Relaxed surfaces of YIrO4 (P21/c)

Miller indices refer to the conventional cell with roughly a = 7.6 Å, b = 5.4 Å, c = 7.4 Å, beta = 99.1°. A slab's termination, or an adsorbate's site, needn't be the most stable one. Unless it was free, the lattice is the bulk crystal's, which may come from another functional.

A (100) slab with CH3 added as an adsorbate (CH3Ir16O64Y16, net moment 0.5 μB), relaxed in r2SCAN with the first 48 atoms held:
100
Lattice="5.334 7.3354 0 -5.334 7.3354 0 0 0 28.4991" pbc="T T F"
O -0.069 4.768 6.45
O -2.599 8.429 6.451
O 2.735 8.429 6.451
O -0.069 12.104 6.45
O 0.086 0.665 6.963
Y 1.214 2.662 6.955
O -2.753 4.333 6.963
O 2.581 4.333 6.963
Y -3.878 6.331 6.955
Y 1.456 6.331 6.955
O 0.086 8 6.963
Y 1.214 9.998 6.955
O -0.69 2.837 8.048
Ir -1.199 4.713 8.036
Ir -1.468 8.38 8.036
Ir 3.866 8.38 8.036
O -0.69 10.173 8.048
Ir -1.199 12.049 8.036
O -1.978 6.505 8.057
O 3.356 6.505 8.057
O 0.553 5.385 8.855
O -3.218 9.052 8.855
O 2.116 9.052 8.855
O 0.553 12.721 8.855
O -0.542 0.774 9.726
O -2.125 4.439 9.726
O 3.209 4.439 9.726
O -0.542 8.109 9.726
O 0.665 3.296 10.539
Ir 1.461 5.093 10.517
O -3.333 6.964 10.542
O 2.001 6.964 10.542
Ir -4.128 8.761 10.517
Ir 1.206 8.761 10.517
O 0.665 10.632 10.539
Ir 1.461 12.428 10.517
O -0.052 5.496 11.634
O -2.616 9.164 11.635
O 2.718 9.164 11.635
O -0.052 12.832 11.634
Y -1.185 3.467 11.85
Y -1.185 10.803 11.85
Y -1.482 7.135 11.851
Y 3.852 7.135 11.851
O 0.123 1.344 12.179
O -2.791 5.01 12.179
O 2.543 5.01 12.179
O 0.123 8.679 12.179
O -0.131 3.662 13.817
O -2.55 7.325 13.822
O 2.765 7.316 13.816
O -0.147 10.987 13.834
Y 1.48 5.199 14.142
Y -4.158 8.865 14.142
Y 1.467 12.527 14.135
Y 1.16 8.867 14.151
O 0.037 14.17 14.345
O 0.038 6.835 14.372
O -2.748 10.507 14.409
O 2.595 10.501 14.362
O -0.689 1.703 15.436
Ir -1.225 3.571 15.478
O -2.023 5.368 15.463
O 3.315 5.37 15.496
Ir -1.471 7.229 15.49
Ir 3.861 7.236 15.466
O -0.682 9.036 15.477
Ir -1.224 10.907 15.513
O 0.52 4.251 16.254
O 2.129 7.827 16.294
O -3.196 7.877 16.275
O 0.512 11.558 16.298
O -2.146 3.286 17.143
O 4.804 6.952 17.127
O -0.553 6.92 17.157
O -2.143 10.614 17.205
O 0.629 2.126 17.83
Ir 1.414 3.922 17.921
O 0.728 9.455 17.9
O -3.388 5.819 17.991
Ir -4.138 7.626 17.964
Ir 1.216 7.565 17.983
Ir 1.457 11.271 17.978
O 1.965 5.77 18.106
Y -1.242 2.311 19.009
Y -1.465 5.981 19.039
Y 3.992 6.04 18.989
Y -1.132 9.56 18.994
O -0.11 4.291 19.056
O -2.604 7.994 19.077
O 2.749 7.958 19.079
O -0.116 11.594 19.089
O 0.057 0.288 19.576
O -2.746 3.876 19.567
O 0.045 7.565 19.564
O 2.558 3.743 19.713
H 1.408 2.397 20.808
C 1.894 3.376 20.912
H 1.152 4.125 21.196
H -2.702 10.637 21.721
